Relaxed structures from a DFT study of an ordered monolayer of the thiol C12H26S (R-SH → RS* + H*, R = dodecyl, H* on a surface anion) on bare rutile TiO2(110)

They can include metastable forms, forms that only their symmetry keeps from distorting, and reference structures, such as a clean host or a free molecule. Many lattices were held, and may come from another functional. Learned potentials proposed many of the starting structures, and made any amorphous part.

A slab (12 C, 30 H, 26 O, 1 S and 12 Ti atoms), relaxed in rev-vdW-DF2 with the first 18 atoms held:
81
Lattice="-6.2106 3.4867 0 -4.7614 -3.4867 0 0 0 48" pbc="T T F"
H -10.278 0.504 1
H -7.898 2.247 1
H -7.152 -0.232 1.433
H -4.771 1.511 1.433
O -8.488 1.582 1.391
O -6.107 3.325 1.391
O -6.676 -0.872 2.001
O -4.296 0.872 2.001
Ti -2.381 -1.743 3.27
O -4.321 -1.591 3.27
O -9.032 -0.152 3.27
Ti -5.486 0 3.27
Ti 0 0 3.27
O -1.94 0.152 3.27
O -6.651 1.591 3.27
Ti -3.105 1.743 3.27
O -6.676 -0.872 4.538
O -4.296 0.872 4.538
O -10.96 -0.004 5.305
O -8.58 1.74 5.311
Ti -7.406 2.596 6.471
O -4.715 -1.024 6.574
O -8.606 -0.722 6.562
O -2.347 0.712 6.578
Ti -9.848 0.808 6.598
Ti -4.274 0.858 6.568
O -6.222 1.026 6.557
Ti -6.674 -0.858 6.689
O -8.56 1.723 7.849
O -10.95 0.001 7.884
O -6.673 -0.832 8.572
O -4.307 0.894 8.564
Ti -8.559 1.746 9.639
Ti -5.436 0.068 9.945
O -1.951 0.133 9.888
Ti -3.151 1.727 9.926
Ti -4.758 -3.438 9.984
O -4.26 -1.573 9.957
O -8.996 -0.104 9.989
O -6.67 1.61 10.022
O -4.272 0.879 11.103
O -6.615 -0.936 11.191
H -6.132 -1.614 11.786
H -8.098 2.045 12.09
S -4.953 -3.197 12.375
C -1.361 -0.994 12.955
H -8.18 -0.211 13.172
H -6.006 1.021 13.157
H -2.134 -0.493 13.56
C -6.86 1.4 13.747
C -7.798 0.246 14.103
H -3.592 1.009 14.309
H -6.207 -1.186 14.434
H -8.686 0.632 14.638
H -6.432 1.846 14.665
C -7.116 -0.824 14.953
C -3.269 1.478 15.261
H -3.811 -1.247 15.49
H -1.67 0.086 15.712
H -4.198 1.845 15.739
H -6.763 -0.375 15.903
C -2.621 0.432 16.164
C -3.521 -0.769 16.447
H -10.296 0.01 16.713
H -4.467 -0.418 16.902
H -8.147 1.316 16.904
H -2.332 0.907 17.123
C -2.876 -1.807 17.363
C -9.998 0.492 17.666
H -5.76 1.264 17.864
H -4.727 -2.628 18.123
H -8.404 -0.892 18.144
H -2.578 -1.323 18.313
C -9.361 -0.551 18.584
C -5.501 1.727 18.836
H -3.907 0.326 19.345
H -6.458 2.071 19.268
H -9.099 -0.078 19.551
C -4.869 0.681 19.753
H -5.523 -0.197 19.879
H -4.671 1.099 20.753
